Relaxed surfaces of RuZr2Pd2 (I4/mmm)

Miller indices refer to the conventional cell with roughly a = 3.3 Å, c = 15.6 Å. A slab's termination, or an adsorbate's site, needn't be the most stable one. Unless it was free, the lattice is the bulk crystal's, which may come from another functional.

A (001) slab (4 Pd, 2 Ru and 4 Zr atoms), relaxed in r2SCAN:
10
Lattice="3.3557 0 0 0 3.3557 0 0 0 28.7228" pbc="T T F"
Pd 0 0 7.498
Zr 1.678 1.678 8.943
Ru 0 0 10.518
Zr 1.678 1.678 12.186
Pd 0 0 13.579
Pd 1.678 1.678 15.144
Zr 0 0 16.536
Ru 1.678 1.678 18.205
Zr 0 0 19.78
Pd 1.678 1.678 21.225

A (110) slab (12 Pd, 6 Ru and 12 Zr atoms), relaxed in r2SCAN:
30
Lattice="4.7456 0 0 -2.3728 7.653 0 0 0 26.864" pbc="T T F"
Zr 2.373 1.552 7.499
Zr 0 6.101 7.499
Pd 0 3.017 7.572
Pd 2.373 4.636 7.572
Ru 0 0 7.772
Pd 2.373 2.99 9.831
Pd 0 4.663 9.831
Ru 2.373 0 9.869
Zr 0 1.612 9.868
Zr 2.373 6.041 9.868
Zr 2.373 1.625 12.246
Pd 0 3.046 12.243
Pd 2.373 4.607 12.243
Zr 0 6.028 12.246
Ru 0 0 12.274
Ru 2.373 0 14.59
Zr 0 1.625 14.618
Pd 2.373 3.046 14.621
Pd 0 4.607 14.621
Zr 2.373 6.028 14.618
Ru 0 0 16.995
Zr 2.373 1.612 16.996
Pd 0 2.99 17.033
Pd 2.373 4.663 17.033
Zr 0 6.041 16.996
Ru 2.373 0 19.092
Pd 2.373 3.017 19.292
Pd 0 4.636 19.292
Zr 0 1.552 19.365
Zr 2.373 6.101 19.365

A (105) slab (12 Pd, 6 Ru and 12 Zr atoms), relaxed in r2SCAN:
30
Lattice="3.3557 0 0 -1.6778 11.3555 0 0 0 26.455" pbc="T T F"
Pd 1.678 1.895 7.554
Zr 0 4.249 7.558
Zr 0 8.565 7.591
Pd 1.678 10.804 7.603
Ru 1.678 6.322 7.877
Zr 0 1.597 9.677
Ru 1.678 3.887 9.828
Pd 1.678 8.546 9.787
Pd 0 10.807 9.845
Zr 0 6.304 9.991
Zr 1.678 10.483 12.006
Ru 1.678 1.427 12.071
Pd 1.678 5.934 12.119
Pd 0 8.29 12.123
Zr 0 3.73 12.152
Pd 1.678 3.464 14.332
Pd 0 5.821 14.336
Zr 1.678 8.024 14.303
Zr 0 1.272 14.449
Ru 0 10.328 14.384
Zr 1.678 5.45 16.464
Pd 1.678 0.948 16.61
Ru 0 7.868 16.627
Pd 0 3.209 16.668
Zr 1.678 10.158 16.778
Ru 0 5.433 18.578
Pd 0 0.951 18.852
Zr 1.678 3.19 18.864
Zr 1.678 7.506 18.897
Pd 0 9.86 18.901

A (112) slab (12 Pd, 6 Ru and 12 Zr atoms), relaxed in r2SCAN:
30
Lattice="4.7456 0 0 0 8.0124 0 0 0 28.1293" pbc="T T F"
Pd 0 3.77 7.713
Zr 2.373 5.194 8.03
Ru 0 6.566 8.695
Zr 2.373 0.171 8.814
Pd 0 1.466 9.31
Pd 2.373 3.035 9.641
Zr 0 4.374 10.241
Ru 2.373 5.919 10.676
Zr 0 7.466 11.152
Pd 2.373 0.811 11.463
Pd 0 2.29 12.066
Zr 2.373 3.653 12.432
Ru 0 5.197 12.98
Zr 2.373 6.767 13.405
Pd 0 0.088 13.897
Pd 2.373 1.6 14.232
Zr 0 2.934 14.725
Ru 2.373 4.503 15.149
Zr 0 6.048 15.697
Pd 2.373 7.411 16.063
Pd 0 0.877 16.666
Zr 2.373 2.235 16.977
Ru 0 3.782 17.453
Zr 2.373 5.327 17.888
Pd 0 6.666 18.488
Pd 2.373 0.222 18.819
Zr 0 1.518 19.316
Ru 2.373 3.135 19.434
Zr 0 4.507 20.099
Pd 2.373 5.93 20.416
